Relaxed point defects in In4As3P (P-43m)

Each is one defect in a periodic cell, named by the atoms that it adds and removes. Nearby atoms may have rearranged, and its site needn't be the most stable one. Unless it was free, the lattice is the bulk crystal's, which may come from another functional.

One P vacancy (As18In24P5, charge +3), relaxed in r2SCAN+rVV10:
47
Lattice="-6.0329 -6.0329 6.0329 -6.0329 6.0329 6.0329 -6.0329 0 -12.0659" pbc="T T T"
In -7.469 1.441 -7.475
As -8.999 -2.981 -6.106
P -6.015 -0.008 -6.018
As -8.995 2.993 -5.979
In -13.51 -1.447 -4.586
In -10.571 1.447 -4.559
In -4.565 1.501 -4.568
In -7.492 -1.465 -4.542
In -10.23 -4.204 -4.217
As -3.053 -0.053 -3.053
As -15.031 0.073 -3.053
As -12.112 -2.979 -2.979
As -9.051 -0.012 -3.027
As -11.995 2.998 -2.993
As -6.027 3.013 -3.018
In -16.244 -1.835 -1.848
In -10.557 -1.462 -1.453
In -4.62 -1.457 -1.482
In -7.547 1.509 -1.518
In -13.464 1.446 -1.439
In -10.577 4.57 -1.434
As -9.046 -3.032 -0.004
P -12.008 0.01 0.033
P -6.087 0.01 -0.04
As -9.047 3.018 -0.003
In -7.536 -1.464 1.448
In -4.627 1.443 1.431
In -7.515 4.571 1.427
In -13.474 -1.46 1.474
In -10.548 1.509 1.513
In -1.846 -1.836 1.838
As -5.979 -2.982 2.971
As -15.042 -0.054 3.041
As -9.042 -0.012 3.019
As -3.061 0.068 3.042
As -12.068 3.014 3.01
As -6.097 2.997 2.981
In -7.864 -4.205 4.207
In -10.601 -1.466 4.532
In -7.521 1.449 4.55
In -4.584 -1.448 4.578
In -13.531 1.5 4.557
P -12.079 -0.009 6.005
P -6.031 0.025 6.028
As -9.096 2.994 5.97
As -9.094 -2.982 6.095
In -10.625 1.441 7.461

One P vacancy (As18In24P5, charge -3), relaxed in r2SCAN+rVV10:
47
Lattice="-6.0329 -6.0329 6.0329 -6.0329 6.0329 6.0329 -6.0329 0 -12.0659" pbc="T T T"
In -7.325 -0.854 -10.762
In -7.609 1.573 -7.545
P -6.111 -0.006 -6.082
As -9.162 3.193 -6.134
As -9.164 -3.187 -5.96
In -10.783 -5.143 -4.729
In -13.499 -1.58 -4.592
In -7.597 -1.535 -4.61
In -4.588 1.467 -4.614
In -10.607 1.6 -4.594
As -11.97 -3.167 -3.127
As -14.987 -0.028 -3.09
As -9.082 0.033 -3.073
As -3.066 -0.006 -3.095
As -12.152 3.175 -3.135
As -6.05 -3.015 -3.024
In -10.617 -1.507 -1.561
In -13.551 1.562 -1.561
In -4.517 -1.496 -1.493
In -7.501 1.443 -1.496
In -10.588 4.524 -1.507
As -9.047 -2.976 -0.005
P -12.081 0.003 -0.044
P -6.012 0.001 0.035
As -9.046 2.979 -0.006
In -13.576 -1.497 1.483
In -10.589 1.443 1.487
In -4.544 1.568 1.549
In -7.502 4.524 1.497
In -7.471 -1.513 1.556
As -12.042 -3.017 3.01
As -6.115 -3.176 3.117
As -15.024 -0.005 3.083
As -9.009 0.031 3.062
As -3.108 -0.017 3.083
As -5.945 3.173 3.126
In -4.59 -1.583 4.582
In -10.501 -1.532 4.599
In -13.505 1.473 4.602
In -7.49 1.6 4.588
In -7.318 -5.14 4.729
As -8.928 -3.177 5.946
P -6.029 0.007 6.026
P -11.985 -0.001 6.07
As -8.934 3.195 6.127
In -10.48 1.565 7.538
In -10.775 -0.854 10.759

One P vacancy (As18In24P5, charge +1), relaxed in r2SCAN+rVV10:
47
Lattice="-6.0329 -6.0329 6.0329 -6.0329 6.0329 6.0329 -6.0329 0 -12.0659" pbc="T T T"
In -7.822 -1.794 -10.243
As -9.102 0.047 -8.975
In -7.456 1.563 -7.571
In -10.59 -1.487 -7.411
P -6.074 0 -6.059
As -9.029 3.074 -6.09
As -9.022 -3.079 -6.049
In -10.61 -4.917 -4.931
In -10.507 1.481 -4.636
In -4.577 1.465 -4.594
In -13.501 -1.519 -4.477
In -7.517 -1.517 -4.548
As -11.925 -3.201 -3.221
As -3.045 -0.049 -3.051
As -15.061 -0.021 -2.971
As -9.032 0.002 -3.045
As -11.926 3.023 -3.021
In -10.56 -1.558 -1.582
In -13.478 1.492 -1.522
In -7.524 1.513 -1.504
In -10.517 4.64 -1.468
In -4.597 -1.432 -1.437
In -16.665 -1.089 -1.11
P -12.035 -0.064 -0.059
As -9.046 -3.034 -0.015
P -6.055 0.065 0.042
As -9.041 3.032 0.005
In -10.572 1.445 1.434
In -13.509 -1.519 1.491
In -7.534 -1.475 1.469
In -7.464 4.497 1.514
In -4.607 1.552 1.572
As -15.058 0.018 2.948
As -12.014 -3.023 3.022
As -5.952 -2.99 2.981
As -9.022 0.025 3.024
As -12.014 3.019 3.001
As -5.93 3.207 3.21
In -7.812 -4.238 4.251
In -13.547 1.512 4.5
In -7.455 1.52 4.524
In -10.586 -1.438 4.553
P -12.11 -0.004 6.023
As -9.087 2.986 6
As -9.086 -2.974 6.104
P -6.064 0.009 6.062
In -10.567 1.386 7.509

One P vacancy (As18In24P5, charge -1), relaxed in r2SCAN+rVV10:
47
Lattice="-6.0329 -6.0329 6.0329 -6.0329 6.0329 6.0329 -6.0329 0 -12.0659" pbc="T T T"
In -7.474 1.478 -7.636
As -8.985 -3.015 -6.1
P -6.017 -0.001 -6.077
As -8.961 3.021 -6.103
In -10.448 -4.943 -4.985
In -13.487 -1.549 -4.56
In -7.524 -1.457 -4.578
In -4.545 1.477 -4.562
In -10.569 1.567 -4.613
As -11.912 -3.247 -3.274
As -12.113 3.271 -3.294
As -14.982 -0.007 -3.041
As -9.067 0.036 -3.049
As -3.071 -0.01 -2.988
As -6.002 2.996 -2.988
In -13.462 1.629 -1.667
In -10.587 -1.576 -1.611
In -10.571 4.549 -1.563
In -4.614 -1.503 -1.474
In -7.509 1.445 -1.434
In -16.483 -1.066 -1.116
P -12.057 -0.003 -0.135
As -9.046 -3.007 -0.007
As -9.048 3.033 -0.005
P -6.037 0.001 0.126
In -1.617 -1.079 1.119
In -10.585 1.443 1.425
In -13.48 -1.512 1.462
In -7.504 -1.576 1.603
In -7.525 4.55 1.555
In -4.628 1.633 1.657
As -15.019 -0.015 2.979
As -9.027 0.036 3.038
As -3.11 -0.009 3.034
As -12.09 2.999 2.977
As -6.178 -3.251 3.263
As -5.983 3.27 3.281
In -4.61 -1.551 4.551
In -10.57 -1.459 4.568
In -13.545 1.478 4.552
In -7.525 1.568 4.603
In -7.637 -4.947 4.985
P -6.032 0.012 6.029
As -9.103 -3.013 6.085
P -12.077 -0.003 6.067
As -9.138 3.023 6.09
In -10.619 1.474 7.628

One P vacancy (As18In24P5, charge -2, atomic moments summing to 0.5 μB), relaxed in r2SCAN+rVV10:
47
Lattice="-6.0329 -6.0329 6.0329 -6.0329 6.0329 6.0329 -6.0329 0 -12.0659" pbc="T T T"
In -7.539 1.525 -7.588
P -6.06 -0.006 -6.082
As -9.063 3.115 -6.129
As -9.078 -3.111 -6.025
In -10.635 -5.049 -4.865
In -13.495 -1.563 -4.58
In -7.558 -1.501 -4.599
In -4.569 1.475 -4.586
In -10.579 1.582 -4.611
As -11.944 -3.206 -3.2
As -12.121 3.221 -3.215
As -14.983 -0.015 -3.07
As -9.07 0.032 -3.065
As -3.071 -0.007 -3.037
In -10.601 -1.541 -1.588
In -13.506 1.599 -1.616
In -4.564 -1.501 -1.476
In -7.505 1.44 -1.465
In -10.572 4.538 -1.537
In -16.658 -0.964 -1.219
P -12.069 0.002 -0.092
As -9.046 -2.991 -0.005
As -9.047 3.004 -0.005
P -6.025 0.001 0.084
In -1.439 -0.961 1.213
In -13.528 -1.502 1.468
In -10.588 1.442 1.457
In -7.522 4.54 1.527
In -7.489 -1.543 1.583
In -4.587 1.604 1.604
As -12.044 -3.026 3.027
As -15.021 -0.008 3.027
As -12.083 3.01 2.995
As -9.023 0.032 3.054
As -3.109 -0.01 3.062
As -6.141 -3.212 3.191
As -5.978 3.218 3.202
In -4.593 -1.565 4.57
In -10.539 -1.5 4.587
In -13.525 1.478 4.577
In -7.518 1.582 4.603
In -7.462 -5.045 4.86
As -9.013 -3.102 6.011
P -6.029 0.01 6.026
P -12.034 -0.004 6.071
As -9.031 3.118 6.122
In -10.551 1.519 7.581

One P vacancy (As18In24P5, charge -4, atomic moments summing to 0.5 μB), relaxed in r2SCAN+rVV10:
47
Lattice="-6.0329 -6.0329 6.0329 -6.0329 6.0329 6.0329 -6.0329 0 -12.0659" pbc="T T T"
In -7.218 -0.988 -10.867
In -7.59 1.548 -7.56
P -6.065 0.007 -6.084
As -9.138 3.129 -6.115
As -9.153 -3.128 -5.962
In -10.892 -5.024 -4.826
In -7.565 -1.512 -4.623
In -4.55 1.455 -4.585
In -10.602 1.567 -4.57
As -11.994 -3.105 -3.101
As -12.152 3.106 -3.091
As -6.052 -3.01 -3.021
As -15.08 -0.062 -3.007
As -9.064 0.014 -3.048
As -2.998 0.043 -3.022
In -10.633 -1.493 -1.533
In -4.491 -1.503 -1.506
In -13.587 1.53 -1.532
In -7.495 1.457 -1.496
In -10.581 4.529 -1.534
As -9.047 -2.971 -0.004
P -12.094 0.003 -0.013
P -5.998 -0.002 0.001
As -9.045 2.992 -0.008
In -13.599 -1.5 1.494
In -7.457 -1.495 1.526
In -10.595 1.46 1.485
In -4.509 1.533 1.52
In -7.51 4.529 1.522
As -12.041 -3.01 3.009
As -3.017 -0.053 3.002
As -15.092 0.044 3.011
As -9.029 0.015 3.037
As -6.096 -3.11 3.092
As -5.943 3.105 3.079
In -4.548 -1.525 4.546
In -10.53 -1.51 4.612
In -13.543 1.459 4.577
In -7.491 1.566 4.56
In -7.206 -5.024 4.826
As -8.94 -3.122 5.951
P -6.03 0.002 6.027
P -12.027 0.012 6.074
As -8.955 3.128 6.105
In -7.511 -1.521 7.512
In -10.499 1.544 7.556
In -10.885 -0.99 10.867

One As vacancy (As17In24P6, charge -3), relaxed in r2SCAN+rVV10:
47
Lattice="-6.0329 -6.0329 6.0329 -6.0329 6.0329 6.0329 -6.0329 0 -12.0659" pbc="T T T"
In -7.492 -1.371 -10.541
As -8.928 0.196 -8.968
In -7.304 2.139 -7.718
In -10.467 -1.396 -7.502
As -8.955 -3.033 -6.098
P -6.093 0.166 -6.144
As -9.142 3.007 -5.968
P -12.007 -5.871 -5.925
P -12.124 -0.164 -5.934
In -7.51 -1.392 -4.641
In -4.554 1.475 -4.562
In -10.617 1.381 -4.517
In -10.797 -3.895 -4.344
In -13.306 -2.106 -4.334
As -14.953 -0.189 -3.086
As -6.134 3.005 -3.056
As -9.175 -0.197 -2.955
As -3.013 -0.033 -3.019
As -12.064 3.019 -3.02
In -10.827 -2.103 -1.692
In -4.551 -1.534 -1.479
In -13.51 1.385 -1.52
In -7.607 1.401 -1.538
In -10.609 4.664 -1.526
In -16.62 -1.387 -1.397
P -11.999 -0.154 -0.103
As -9.087 3.033 -0.059
P -6.047 -0.01 -0.003
As -9.002 -3.019 0.053
In -10.617 1.435 1.402
In -7.472 -1.509 1.536
In -13.658 -1.39 1.468
In -4.527 1.475 1.472
In -7.51 4.497 1.475
As -15.202 0.194 2.933
As -9.047 0.026 3.015
As -12.081 3.015 2.962
As -5.931 -3.025 3.052
As -6.014 3.014 3.069
In -10.622 -1.512 4.494
In -7.507 -4.558 4.56
In -7.476 1.433 4.632
In -13.569 1.474 4.558
As -9.091 -3.02 5.976
P -12.049 -0.013 6.03
As -9.01 3.032 6.086
In -10.493 1.402 7.567

One As vacancy (As17In24P6, charge +1), relaxed in r2SCAN+rVV10:
47
Lattice="-6.0329 -6.0329 6.0329 -6.0329 6.0329 6.0329 -6.0329 0 -12.0659" pbc="T T T"
In -7.749 1.271 -7.278
As -9.063 -2.919 -6.07
P -12.055 -0.018 -5.97
P -5.99 0.005 -6.002
As -9.03 3.108 -6.005
In -10.347 -4.759 -4.798
In -10.542 1.492 -4.562
In -13.526 4.511 -4.551
In -7.51 -1.467 -4.492
In -13.154 -1.588 -4.163
As -15.034 -0.027 -3.039
As -9.095 -0.025 -3
As -3.018 0.052 -3.019
As -12.066 2.99 -3.017
In -10.966 -1.583 -1.862
In -4.557 -1.466 -1.52
In -13.588 1.488 -1.472
In -7.545 1.476 -1.473
In -10.604 4.51 -1.482
In -7.532 -4.495 -1.438
As -9.222 -2.912 -0.184
P -12.071 -0.015 -0.06
P -6.018 0.016 -0.015
P -0.043 0.002 -0.036
As -9.04 3.036 0.018
In -7.581 -1.476 1.383
In -10.562 1.442 1.443
In -4.53 1.548 1.434
In -10.543 -4.463 1.469
In -13.457 -1.447 1.532
In -7.506 4.568 1.521
As -6.071 -3.016 2.944
As -9.047 -0.025 3.014
As -3.023 -0.001 2.963
As -12.051 2.981 2.995
As -6.049 2.979 3.038
As -12.026 -3.01 3.085
As -15.077 -0.005 3.065
In -4.644 -1.447 4.496
In -7.558 -4.467 4.561
In -10.513 -1.475 4.646
In -7.534 1.436 4.592
P -12.077 0.015 6.046
As -9.056 3.035 6.013
As -8.868 -2.908 6.213
In -10.549 1.474 7.504
In -10.585 -1.467 10.523

One As vacancy (As17In24P6, charge -1), relaxed in r2SCAN+rVV10:
47
Lattice="-6.0329 -6.0329 6.0329 -6.0329 6.0329 6.0329 -6.0329 0 -12.0659" pbc="T T T"
In -7.472 -1.406 -10.575
As -8.77 0.28 -9
In -10.38 -1.334 -7.603
In -7.116 1.93 -7.412
As -9.029 -3.025 -6.114
P -12.001 -0.03 -6.088
P -6.061 0.028 -5.97
As -9.068 3.008 -5.956
In -10.987 -4.1 -4.653
In -13.107 -1.907 -4.657
In -7.598 -1.475 -4.541
In -10.581 1.409 -4.499
In -4.559 1.485 -4.486
As -14.838 -0.256 -3.145
As -6.057 -3.026 -3.024
As -3.016 -0.045 -3.019
As -12.065 3.017 -3.018
As -6.187 3.013 -3.027
As -9.29 -0.257 -2.895
In -7.586 -4.535 -1.469
In -16.533 -1.473 -1.495
In -4.557 -1.522 -1.463
In -13.547 1.409 -1.535
In -7.634 1.358 -1.506
In -10.628 4.628 -1.491
In -11.023 -1.903 -1.377
As -9.079 3.025 -0.052
P -6.016 0.004 0.012
As -9.065 -3.007 0.067
P -12.124 -0.023 0.052
In -7.449 -1.513 1.518
In -10.582 1.478 1.464
In -4.475 1.496 1.47
In -7.506 4.508 1.46
In -13.751 -1.328 1.565
As -5.875 -3.025 3.024
As -9.047 -0.018 3.015
As -15.357 0.279 2.969
As -6.006 3.006 3.021
In -7.503 -4.554 4.484
In -10.645 -1.514 4.514
In -7.511 1.475 4.57
As -9.029 -3.011 5.961
P -12.079 0.002 6.018
As -9.018 3.024 6.079
In -10.462 1.357 7.534
P -12.038 0.024 12.001

One As vacancy (As17In24P6, charge -2, atomic moments summing to 0.5 μB), relaxed in r2SCAN+rVV10:
47
Lattice="-6.0329 -6.0329 6.0329 -6.0329 6.0329 6.0329 -6.0329 0 -12.0659" pbc="T T T"
In -7.483 -1.39 -10.558
As -8.849 0.24 -8.988
In -10.428 -1.362 -7.556
In -7.198 2.024 -7.56
As -8.996 -3.028 -6.11
P -6.078 0.098 -6.058
P -12.021 -5.94 -6.011
P -12.064 -0.094 -6.013
As -9.099 3.009 -5.96
In -7.555 -1.436 -4.594
In -10.902 -4.011 -4.507
In -13.194 -1.995 -4.499
In -10.596 1.399 -4.511
In -4.555 1.477 -4.522
As -14.895 -0.226 -3.109
As -3.014 -0.043 -3.018
As -12.063 3.019 -3.02
As -6.159 3.007 -3.041
As -9.233 -0.23 -2.93
In -7.56 -4.544 -1.472
In -10.936 -1.989 -1.529
In -4.555 -1.529 -1.47
In -13.53 1.402 -1.527
In -7.62 1.374 -1.525
In -10.616 4.644 -1.508
In -16.575 -1.433 -1.444
As -9.079 3.027 -0.058
P -12.061 -0.084 -0.024
P -6.03 -0.004 0.006
As -9.036 -3.014 0.058
In -10.596 1.459 1.434
In -7.463 -1.512 1.525
In -13.7 -1.356 1.521
In -4.503 1.489 1.471
In -7.507 4.502 1.467
As -5.905 -3.026 3.037
As -9.048 0.004 3.015
As -15.28 0.238 2.954
As -12.086 3.012 2.984
As -6.012 3.01 3.047
In -7.507 -4.557 4.522
In -10.633 -1.514 4.505
In -7.498 1.456 4.602
As -9.058 -3.015 5.972
P -12.066 -0.006 6.023
As -9.018 3.026 6.086
In -10.479 1.374 7.555

One As vacancy (As17In24P6, charge -4, atomic moments summing to 0.5 μB), relaxed in r2SCAN+rVV10:
47
Lattice="-6.0329 -6.0329 6.0329 -6.0329 6.0329 6.0329 -6.0329 0 -12.0659" pbc="T T T"
In -7.501 -1.408 -10.563
As -8.951 0.13 -8.985
In -7.19 2.012 -7.831
In -10.484 -1.422 -7.487
P -6.083 0.096 -6.107
As -9.049 2.972 -6.054
P -12.015 -5.941 -5.964
As -9.05 -3.065 -6.01
P -12.1 -0.097 -5.963
In -7.541 -1.418 -4.622
In -10.572 1.438 -4.555
In -4.545 1.477 -4.591
In -10.916 -4.024 -4.231
In -13.203 -1.98 -4.246
As -14.972 -0.132 -3.076
As -6.081 3.019 -3.056
As -6.062 -3.017 -3.044
As -9.156 -0.138 -2.96
As -3.013 -0.019 -3.021
As -12.065 3.01 -3.019
In -10.931 -1.978 -1.78
In -7.571 1.426 -1.552
In -4.555 -1.521 -1.485
In -13.558 1.443 -1.478
In -10.597 4.628 -1.507
In -16.59 -1.417 -1.416
P -12.027 -0.091 -0.073
As -9.064 -2.977 -0.022
P -6.045 -0.007 -0.005
As -9.066 3.014 -0.035
In -10.631 1.452 1.429
In -7.512 -1.517 1.502
In -13.641 -1.42 1.456
In -4.504 1.463 1.462
In -7.506 4.508 1.48
As -15.178 0.13 2.948
As -9.047 0.031 3.015
As -5.999 3.013 3.038
As -5.981 -3.009 3.053
In -10.583 -1.519 4.53
In -7.515 -4.557 4.586
In -13.59 1.464 4.566
In -7.462 1.451 4.602
As -9.029 -2.979 6.049
P -12.05 -0.007 6.034
As -9.031 3.013 6.062
In -10.527 1.426 7.584

One In vacancy (As18In23P6, charge -3), loosely relaxed in r2SCAN+rVV10:
47
Lattice="-6.0329 -6.0329 6.0329 -6.0329 6.0329 6.0329 -6.0329 0 -12.0659" pbc="T T T"
As -9.015 -0.013 -9.017
In -7.397 1.599 -7.618
In -10.46 -1.558 -7.412
P -6.046 -0.005 -6.059
As -9.013 3.022 -6.052
P -12.052 -0.017 -6.032
P -11.932 -5.914 -5.919
As -9.286 -3.23 -5.753
In -7.599 -1.54 -4.663
In -4.569 1.491 -4.577
In -13.465 4.617 -4.602
In -10.571 1.5 -4.548
In -13.425 -1.562 -4.434
As -11.763 -3.232 -3.252
As -6.069 -3.015 -3.03
As -15.046 -0.017 -3.005
As -9.047 -0.02 -3.014
As -3.016 0.019 -3.014
As -12.079 3.022 -2.992
In -10.694 -1.536 -1.557
In -10.506 4.661 -1.596
In -4.552 -1.506 -1.507
In -7.52 1.482 -1.497
In -16.655 -1.421 -1.415
In -13.657 1.6 -1.386
As -9.053 -3.008 -0.033
P -12.105 -0.005 -0.017
P -6.024 -0.003 0.001
As -9.066 3.037 -0.033
In -7.51 -1.515 1.484
In -10.617 1.487 1.451
In -4.51 1.47 1.503
In -7.522 4.539 1.484
In -13.67 -1.368 1.568
As -15.308 0.279 2.803
As -12.087 -2.986 3.002
As -6.008 -3.011 3.044
As -9.05 0.007 3.002
As -6.015 3.02 3.024
In -13.632 1.396 4.471
In -7.44 -4.619 4.611
In -10.566 -1.504 4.564
In -7.5 1.475 4.563
P -12.073 0 6.021
As -9.035 3.027 6.041
As -9.005 -3.014 6.052
In -10.564 1.471 7.533

One In vacancy (As18In23P6, charge -2, atomic moments summing to 0.5 μB), relaxed in r2SCAN+rVV10:
47
Lattice="-6.0329 -6.0329 6.0329 -6.0329 6.0329 6.0329 -6.0329 0 -12.0659" pbc="T T T"
As -9.018 -0.046 -8.995
In -7.448 1.607 -7.6
In -10.496 -1.593 -7.39
As -9.067 3.04 -6.067
P -12.051 -0.041 -6.006
P -6.082 0.024 -6.049
P -11.937 -5.889 -5.903
As -9.202 -3.267 -5.77
In -7.581 -1.545 -4.64
In -4.572 1.505 -4.579
In -10.565 1.488 -4.545
In -13.43 -1.595 -4.433
As -11.793 -3.265 -3.204
As -6.035 -2.995 -3.031
As -15.045 -0.038 -2.991
As -9.045 -0.032 -3.016
As -3.028 0.03 -3.025
As -12.093 3.034 -3.041
In -10.679 -1.554 -1.564
In -10.619 4.671 -1.588
In -4.534 -1.491 -1.492
In -7.526 1.492 -1.507
In -13.616 1.579 -1.425
As -9.075 3.08 -0.071
As -9.049 -2.991 -0.019
P -12.063 0.014 -0.048
P -6.03 0.006 -0.005
In -1.418 -1.398 1.398
In -10.593 1.505 1.444
In -7.494 -1.506 1.497
In -13.629 -1.377 1.454
In -4.509 1.449 1.515
In -7.528 4.547 1.482
As -15.208 0.227 2.857
As -12.105 -2.961 2.987
As -9.045 0.012 3.004
As -6.021 3.012 3.011
As -6.016 -3.034 3.061
In -13.578 1.473 4.508
In -7.456 -4.635 4.62
In -10.568 -1.499 4.564
In -7.491 1.469 4.57
As -9.012 -3.025 6.049
P -12.073 0.007 6.025
As -9.042 3.011 6.05
In -10.554 1.459 7.548
In -10.675 -1.397 10.646

One interstitial P atom (As18In24P7, charge +1), loosely relaxed in r2SCAN+rVV10:
49
Lattice="-6.0329 -6.0329 6.0329 -6.0329 6.0329 6.0329 -6.0329 0 -12.0659" pbc="T T T"
In -7.559 1.555 -7.644
P -5.951 0.173 -6.199
As -9.015 -2.989 -6.087
As -9.051 3.003 -6.069
P -12.064 0.033 -6.026
In -10.717 -4.586 -4.828
In -7.417 -1.328 -4.787
In -10.565 1.485 -4.541
In -4.673 1.481 -4.418
As -12.031 -3.053 -3.142
As -8.964 -0.014 -3.103
As -3.201 -0.115 -2.966
As -15.008 -0.005 -2.958
As -11.99 3.109 -3.047
As -6.135 3.068 -2.961
P -8.294 -3.891 -2.884
In -10.397 -1.649 -1.638
In -10.468 4.7 -1.576
In -7.604 1.502 -1.464
In -13.464 1.553 -1.509
In -4.749 -1.606 -1.409
In -7.558 -4.436 -0.61
P -11.93 -0.058 -0.22
P -6.124 0.014 0.02
As -9.085 3.088 -0.016
As -9.193 -2.773 0.435
In -13.379 -1.527 1.249
In -10.557 1.393 1.341
In -4.576 1.483 1.441
In -1.507 -1.461 1.482
In -7.58 4.481 1.618
In -7.488 -1.292 1.739
As -15.034 -0.007 2.613
As -12.15 2.96 2.764
As -3.058 0.006 2.98
As -6.034 2.963 3.05
As -6.092 -3.031 3.095
As -9.115 0.158 3.144
In -7.693 -4.57 4.519
In -10.629 -1.448 4.546
In -4.561 -1.464 4.553
In -7.538 1.573 4.671
P -6.167 5.971 5.877
As -9.099 -2.968 6.036
As -9.141 3.03 6.12
P -12.015 -0.092 6.265
In -7.501 -1.455 7.494
In -10.55 1.478 7.679
In -10.576 -1.496 10.551

One interstitial P atom (As18In24P7, charge -1), loosely relaxed in r2SCAN+rVV10:
49
Lattice="-6.0329 -6.0329 6.0329 -6.0329 6.0329 6.0329 -6.0329 0 -12.0659" pbc="T T T"
In -7.531 1.501 -7.499
As -9.267 -2.752 -5.986
P -6.063 0.01 -5.997
As -9.244 2.777 -5.97
In -10.499 -4.624 -4.62
In -7.572 -1.422 -4.474
In -10.769 1.327 -4.475
In -4.522 1.438 -4.532
In -13.584 -1.523 -4.409
As -12.015 -3.165 -3.082
As -12.027 3.167 -3.088
As -2.981 0.023 -2.951
As -5.99 -2.855 -2.937
As -9.119 0.022 -2.895
As -14.979 0.095 -2.854
As -5.946 2.923 -2.899
In -10.524 -1.685 -1.468
In -13.617 1.977 -1.458
In -10.556 4.663 -1.489
In -16.534 -1.481 -1.413
In -4.587 -1.348 -1.381
In -7.539 1.504 -1.402
P -12.669 -0.902 -0.528
As -8.968 -3.136 0.017
As -8.952 3.192 -0.001
P -6.089 0.054 0.108
P -12.614 0.97 0.587
In -1.493 -1.395 1.435
In -7.555 -1.499 1.505
In -4.569 1.521 1.529
In -10.459 1.727 1.506
In -7.426 4.65 1.531
In -13.621 -1.889 1.555
As -6.026 -2.981 3.011
As -14.977 -0.057 2.95
As -3.039 0.022 3.026
As -9.075 0.052 2.995
As -6.003 3.075 3.063
In -4.722 -1.309 4.547
In -13.451 1.472 4.47
In -7.599 1.59 4.546
In -7.499 -4.469 4.572
In -10.557 -1.431 4.589
As -9.065 -2.99 6.083
P -6.265 0.014 6.062
P -11.993 0.073 6.058
As -9.098 3.093 6.064
In -10.5 1.478 7.599
P -12.054 0.024 12.012

One interstitial P atom (As18In24P7, charge -3), relaxed in r2SCAN+rVV10:
49
Lattice="-6.0329 -6.0329 6.0329 -6.0329 6.0329 6.0329 -6.0329 0 -12.0659" pbc="T T T"
In -7.496 1.405 -7.553
In -10.576 -1.375 -7.503
As -9.033 -2.788 -6.025
P -12.072 0.024 -6.006
P -5.982 0.016 -6.029
As -9.02 2.796 -6.029
In -10.561 -4.592 -4.627
In -7.483 -1.386 -4.54
In -10.567 1.438 -4.492
As -3.076 0.016 -3.107
As -12.031 -3.038 -3.038
As -8.993 0.012 -2.951
As -12.071 3.002 -2.96
In -10.488 -1.53 -1.484
In -4.583 -1.457 -1.545
In -7.521 -4.551 -1.361
In -16.548 -1.395 -1.382
In -13.546 1.424 -1.373
In -7.49 1.521 -1.449
In -10.536 4.532 -1.408
P -15.077 0.019 0.03
P -11.776 0.002 0.037
P -6.01 0.017 0.011
P -0.258 0.009 -0.02
As -8.968 -2.957 0.091
As -8.977 3.031 0.077
In -10.607 -4.47 1.446
In -13.576 -1.392 1.412
In -4.546 1.538 1.475
In -7.46 4.578 1.517
In -7.438 -1.45 1.571
In -10.448 1.478 1.553
As -12.101 -2.961 2.998
As -3.044 0.011 2.957
As -12.087 2.985 3.012
As -5.985 -3.044 3.06
As -8.962 0.019 3.12
As -5.971 3.072 3.072
As -15.068 0.033 3.222
In -7.631 -4.562 4.502
In -10.605 -1.448 4.54
In -7.466 1.551 4.615
As -9.089 -2.993 5.979
As -9.095 3.067 5.979
P -12.038 0.015 6.059
In -7.514 -1.507 7.462
In -10.537 1.488 7.455
In -7.567 4.506 7.536
As -9.017 0.015 8.88

One interstitial P atom (As18In24P7, charge +2, atomic moments summing to 0.5 μB), relaxed in r2SCAN+rVV10:
49
Lattice="-6.0329 -6.0329 6.0329 -6.0329 6.0329 6.0329 -6.0329 0 -12.0659" pbc="T T T"
As -9.103 -0.039 -8.983
In -7.609 1.57 -7.56
In -10.654 -1.452 -7.392
P -5.921 0.231 -6.166
P -12.11 0.06 -5.96
As -9.068 3.058 -5.988
As -8.965 -3.088 -5.916
In -10.927 -4.673 -4.683
In -7.376 -1.139 -4.695
In -10.619 1.546 -4.507
P -8.497 -3.583 -3.576
As -12.119 -3.003 -3.066
As -9.019 0.064 -3.052
As -3.122 -0.046 -3.014
As -12.084 3.095 -2.989
As -15.073 0.04 -2.938
In -10.411 -1.629 -1.618
In -7.546 1.536 -1.463
In -10.568 4.643 -1.508
In -4.669 -1.455 -1.43
In -13.436 1.445 -1.447
P -11.911 -0.092 -0.124
P -6.102 0.039 0.031
As -9.083 3.082 -0.012
As -8.963 -3.004 0.079
In -13.43 -1.459 1.376
In -10.58 1.439 1.406
In -10.566 -4.451 1.544
In -1.606 -1.523 1.501
In -4.574 1.456 1.512
In -7.503 -1.424 1.586
In -7.555 4.501 1.571
As -14.962 0.113 2.891
As -12.177 2.948 2.925
As -6.045 2.976 3.048
As -12.092 -2.963 3.05
As -6.057 -3.011 3.111
As -9.091 0.04 3.058
In -7.621 -4.572 4.53
In -4.542 4.516 4.527
In -10.546 -1.514 4.585
In -7.549 1.504 4.586
In -13.409 1.361 4.876
P -6.2 5.884 5.92
As -9.16 3.001 6.023
As -9.054 -3.044 6.087
P -11.955 -0.128 6.219
In -7.575 -1.427 7.53
In -10.579 1.515 7.628

One interstitial P atom (As18In24P7, charge -2, atomic moments summing to 0.6 μB), relaxed in r2SCAN+rVV10:
49
Lattice="-6.0329 -6.0329 6.0329 -6.0329 6.0329 6.0329 -6.0329 0 -12.0659" pbc="T T T"
In -10.563 -1.476 -7.492
In -7.519 1.503 -7.522
As -9.031 -2.972 -6.02
P -12.009 0.02 -6.013
P -6.051 0.018 -6.026
As -9.026 2.993 -6.022
In -10.622 -4.666 -4.55
In -7.5 -1.475 -4.548
In -10.545 1.514 -4.522
As -3.077 0.011 -3.11
As -12.03 -3.011 -3.026
As -8.991 0.02 -3.014
As -12.067 3.025 -2.978
In -10.466 -1.505 -1.5
In -4.574 -1.453 -1.535
In -16.625 -1.322 -1.469
In -13.476 1.362 -1.454
In -7.49 1.503 -1.467
In -7.511 -4.533 -1.352
In -10.572 4.537 -1.384
P -15.068 0.014 0.018
P -11.757 0.014 0.039
P -6.012 0.015 0.014
P -0.273 0.014 -0.014
As -8.99 -2.962 0.085
As -8.986 3.023 0.052
In -10.625 -4.496 1.44
In -1.562 -1.503 1.523
In -13.503 -1.314 1.503
In -4.544 1.513 1.5
In -7.477 4.572 1.498
In -7.454 -1.449 1.56
In -10.429 1.489 1.568
As -6 -3.054 3.037
As -12.078 -2.973 3.013
As -3.044 0.018 3.034
As -12.071 2.979 3.027
As -8.959 0.011 3.13
As -5.995 3.062 3.052
As -15.078 0.03 3.258
In -7.641 -4.55 4.493
In -10.586 -1.464 4.559
In -7.446 1.532 4.622
As -9.077 -3.009 6.008
As -9.076 3.067 5.98
P -12.042 0.004 6.05
In -7.483 -1.498 7.441
In -10.549 1.499 7.431
As -9.013 0.018 8.841
